Relaxed structures from a DFT study of a vacancy of Si next to interstitial F in Si (Fd-3m)

They can include metastable forms, forms that only their symmetry keeps from distorting, and reference structures, such as a clean host or a free molecule. Many lattices were held, and may come from another functional. Learned potentials proposed many of the starting structures, and made any amorphous part.

A supercell with the defect (1 F and 215 Si atoms, charge +1), relaxed in r2SCAN:
216
Lattice="16.3327 0 0 0 0 16.3327 0 -16.3327 0" pbc="T T T"
Si 11.573 -15.65 0.68
Si 0.683 -15.648 0.683
Si 6.144 -15.632 0.698
Si 3.41 -12.901 0.693
Si 8.851 -12.926 0.683
Si 14.293 -12.931 0.679
Si 0.678 -10.215 0.67
Si 6.127 -10.203 0.68
Si 11.57 -10.207 0.681
Si 3.404 -7.486 0.682
Si 8.846 -7.484 0.679
Si 14.288 -7.488 0.678
Si 0.682 -4.763 0.685
Si 6.129 -4.761 0.683
Si 11.56 -4.766 0.668
Si 3.414 -2.03 0.692
Si 8.874 -2.034 0.692
Si 14.291 -2.04 0.682
Si 4.772 -14.269 2.045
Si 10.212 -14.29 2.042
Si 15.653 -14.29 2.042
Si 7.487 -11.565 2.042
Si 12.931 -11.57 2.04
Si 15.65 -8.858 2.028
Si 4.764 -8.846 2.043
Si 10.207 -8.846 2.04
Si 2.042 -6.127 2.04
Si 7.487 -6.124 2.042
Si 12.918 -6.126 2.027
Si 4.77 -3.401 2.043
Si 10.217 -3.405 2.048
Si 15.65 -3.402 2.04
Si 2.043 -0.674 2.043
Si 7.507 -0.671 2.045
Si 12.931 -0.68 2.043
Si 2.04 -11.558 2.05
Si 14.292 -15.652 3.403
Si 3.408 -15.638 3.392
Si 8.857 -15.646 3.412
Si 0.681 -12.933 3.405
Si 6.13 -12.919 3.413
Si 11.571 -12.93 3.403
Si 3.404 -10.204 3.408
Si 8.846 -10.206 3.403
Si 14.291 -10.212 3.401
Si 0.677 -7.5 3.384
Si 6.125 -7.485 3.403
Si 11.565 -7.486 3.401
Si 3.403 -4.763 3.397
Si 8.844 -4.763 3.405
Si 14.276 -4.767 3.384
Si 0.681 -2.041 3.397
Si 6.138 -2.036 3.393
Si 11.572 -2.041 3.407
Si 15.633 -6.143 4.724
Si 4.778 -0.666 4.737
Si 2.046 -14.295 4.766
Si 7.49 -14.287 4.767
Si 12.932 -14.293 4.766
Si 4.763 -11.563 4.771
Si 10.208 -11.569 4.763
Si 15.653 -11.573 4.763
Si 12.925 -8.851 4.758
Si 2.036 -8.846 4.761
Si 7.483 -8.845 4.766
Si 4.761 -6.121 4.762
Si 10.203 -6.124 4.763
Si 2.041 -3.403 4.753
Si 7.482 -3.398 4.766
Si 12.931 -3.408 4.761
Si 10.213 -0.681 4.77
Si 15.656 -0.683 4.762
Si 0.686 -15.668 6.129
Si 6.126 -15.651 6.122
Si 11.577 -15.656 6.132
Si 3.402 -12.932 6.127
Si 8.849 -12.928 6.128
Si 14.294 -12.937 6.127
Si 0.681 -10.213 6.122
Si 6.12 -10.199 6.133
Si 11.566 -10.21 6.124
Si 3.402 -7.485 6.117
Si 8.84 -7.482 6.127
Si 14.286 -7.491 6.112
Si 0.657 -4.787 6.071
Si 6.108 -4.757 6.129
Si 11.564 -4.763 6.121
Si 3.416 -2.027 6.085
Si 8.845 -2.042 6.127
Si 14.291 -2.042 6.116
Si 4.763 -14.296 7.486
Si 10.21 -14.294 7.487
Si 15.665 -14.304 7.486
Si 2.042 -11.57 7.486
Si 7.483 -11.567 7.487
Si 12.93 -11.573 7.485
Si 15.641 -8.856 7.471
Si 4.754 -8.831 7.493
Si 10.203 -8.846 7.485
Si 2.007 -6.121 7.451
Si 7.472 -6.112 7.486
Si 12.92 -6.135 7.471
Si 4.73 -3.381 7.483
Si 10.207 -3.402 7.486
Si 15.655 -3.436 7.451
Si 2.064 -0.714 7.483
Si 7.48 -0.681 7.486
Si 12.945 -0.689 7.493
Si 3.4 -15.661 8.848
Si 8.844 -15.654 8.847
Si 0.683 -12.933 8.847
Si 6.123 -12.932 8.847
Si 11.582 -12.945 8.847
Si 3.402 -10.208 8.846
Si 8.832 -10.195 8.847
Si 14.29 -10.212 8.844
Si 0.684 -7.507 8.82
Si 11.564 -7.487 8.844
Si 8.844 -4.761 8.847
Si 14.27 -4.76 8.82
Si 3.275 -4.692 8.776
Si 0.751 -2.168 8.774
Si 6.116 -2.044 8.848
Si 11.569 -2.042 8.846
Si 14.346 -15.7 8.851
Si 6.077 -7.431 8.851
Si 15.631 -6.145 10.148
Si 2.048 -14.292 10.206
Si 7.483 -14.293 10.209
Si 12.961 -14.319 10.206
Si 4.765 -11.568 10.207
Si 10.208 -11.569 10.205
Si 15.653 -11.571 10.205
Si 2.038 -8.849 10.203
Si 7.458 -8.816 10.206
Si 12.927 -8.85 10.199
Si 10.205 -6.124 10.205
Si 4.667 -6.019 10.189
Si 7.484 -3.396 10.206
Si 12.928 -3.406 10.203
Si 15.758 -0.777 10.189
Si 4.751 -0.693 10.216
Si 10.209 -0.679 10.206
F 2.423 -3.012 11.06
Si 3.405 -7.476 11.543
Si 14.3 -2.038 11.543
Si 0.703 -15.67 11.563
Si 6.121 -15.656 11.577
Si 11.574 -15.653 11.565
Si 3.406 -12.929 11.569
Si 8.847 -12.93 11.568
Si 14.295 -12.935 11.568
Si 0.681 -10.211 11.566
Si 6.123 -10.203 11.565
Si 11.568 -10.209 11.57
Si 8.842 -7.481 11.568
Si 14.283 -7.494 11.579
Si 11.566 -4.763 11.566
Si 6.106 -4.741 11.563
Si 8.847 -2.038 11.569
Si 0.507 -4.935 11.715
Si 3.49 -1.953 11.76
Si 4.776 -14.276 12.935
Si 10.217 -14.284 12.925
Si 15.659 -14.305 12.915
Si 2.044 -11.569 12.927
Si 7.493 -11.559 12.925
Si 12.933 -11.57 12.927
Si 4.764 -8.834 12.917
Si 10.207 -8.844 12.926
Si 15.657 -8.848 12.926
Si 2.088 -6.124 12.942
Si 7.471 -6.118 12.915
Si 12.929 -6.119 12.926
Si 10.208 -3.4 12.927
Si 15.651 -3.354 12.942
Si 7.501 -0.669 12.935
Si 12.942 -0.678 12.918
Si 4.836 -3.385 13.007
Si 2.059 -0.607 13.009
Si 14.295 -15.652 14.287
Si 3.433 -15.601 14.344
Si 8.861 -15.641 14.291
Si 0.685 -12.938 14.282
Si 6.136 -12.916 14.291
Si 11.573 -12.927 14.292
Si 3.404 -10.198 14.278
Si 8.85 -10.204 14.292
Si 14.291 -10.209 14.29
Si 0.673 -7.486 14.293
Si 6.124 -7.482 14.286
Si 11.568 -7.486 14.29
Si 8.837 -4.759 14.281
Si 14.291 -4.771 14.293
Si 3.419 -4.741 14.315
Si 0.703 -2.025 14.316
Si 6.175 -2.011 14.344
Si 11.579 -2.04 14.278
Si 12.934 -14.291 15.65
Si 4.767 -11.554 15.645
Si 15.655 -11.578 15.641
Si 7.486 -8.843 15.65
Si 12.93 -8.846 15.648
Si 10.198 -6.123 15.639
Si 10.222 -0.678 15.645
Si 2.045 -14.261 15.68
Si 7.496 -14.281 15.65
Si 10.211 -11.566 15.652
Si 2.048 -8.847 15.65
Si 4.769 -6.128 15.657
Si 15.656 -6.121 15.654
Si 2.05 -3.394 15.674
Si 7.515 -3.399 15.679
Si 12.93 -3.396 15.65
Si 4.783 -0.66 15.681
Si 15.649 -0.675 15.657
